Relaxed crystal structures

Ba3ZrNb5O12 (P4/nmm), relaxed in r2SCAN:
{"group": "P4/nmm", "origin": 2, "cell": {"a": 5.917, "c": 16.455}, "sites": [["Ba", "2a", 0.75, 0.25, 0], ["Ba", "4f", 0.75, 0.25, 0.2542], ["Zr", "2c", 0.25, 0.25, 0.1265], ["Nb", "2c", 0.25, 0.25, 0.3792], ["Nb", "2c", 0.25, 0.25, 0.6211], ["Nb", "2c", 0.25, 0.25, 0.873], ["Nb", "4e", 0, 0, 0.5], ["O", "2b", 0.75, 0.25, 0.5], ["O", "2c", 0.25, 0.25, 0.2494], ["O", "2c", 0.25, 0.25, 0.7542], ["O", "2c", 0.25, 0.25, 0.9966], ["O", "8j", 0, 0, 0.6286], ["O", "8j", 0.0057, 0.0057, 0.876]]}

ZrNb3 (Immm), relaxed in r2SCAN:
{"group": "Immm", "cell": {"a": 3.357, "b": 4.88, "c": 9.347}, "sites": [["Zr", "2a", 0, 0, 0], ["Nb", "2c", 0.5, 0.5, 0], ["Nb", "4j", 0.5, 0, 0.263]]}
